Relaxed surfaces of YNb4S8 (P63/mmc)

Miller indices refer to the conventional cell with roughly a = 6.7 Å, c = 13.6 Å. A slab's termination, or an adsorbate's site, needn't be the most stable one. Unless it was free, the lattice is the bulk crystal's, which may come from another functional.

A (0001) slab with OH added as an adsorbate (HNb16OS32Y4), relaxed in RPBE with the first 43 atoms held:
54
Lattice="6.7808 0 0 0 11.7446 0 0 0 29.2384" pbc="T T F"
Y 0 0.024 6.773
S 0 2.034 8.302
S 3.39 1.966 8.262
S 1.698 4.894 8.332
S 5.083 4.894 8.332
S 0 7.817 8.299
S 3.39 7.807 8.334
S 1.737 10.736 8.304
S 5.043 10.736 8.304
Nb 0 0.011 9.884
Nb 3.39 0.077 9.881
Nb 1.762 2.932 9.875
Nb 5.018 2.932 9.875
Nb 0 5.888 9.875
Nb 3.39 5.857 9.869
Nb 1.669 8.761 9.886
Nb 5.112 8.761 9.886
S 0 1.99 11.433
S 1.713 10.761 11.438
S 5.068 10.761 11.438
S 3.39 1.958 11.472
S 1.688 4.88 11.457
S 5.093 4.88 11.457
S 0 7.821 11.453
S 3.39 7.825 11.463
Y 0 0.019 13.347
Y 3.39 5.853 13.391
S 1.703 0.992 15.281
S 5.078 0.992 15.281
S 0 3.914 15.266
S 3.39 3.882 15.306
S 1.677 6.856 15.301
S 5.103 6.856 15.301
S 0 9.792 15.275
S 3.39 9.796 15.285
Nb 0 0.015 16.869
Nb 1.628 2.94 16.863
Nb 5.153 2.94 16.863
Nb 0 5.796 16.857
Nb 3.39 5.861 16.855
Nb 1.721 8.856 16.853
Nb 5.06 8.856 16.853
Nb 3.39 11.729 16.864
S 1.696 0.987 18.404
S 5.085 0.987 18.404
S 0 3.892 18.449
S 3.39 3.891 18.384
S 1.641 6.823 18.412
S 5.139 6.822 18.412
S 0 9.803 18.404
S 3.39 9.864 18.464
Y 3.389 7.797 20.089
O 3.373 7.722 22.096
H 3.36 7.685 23.058
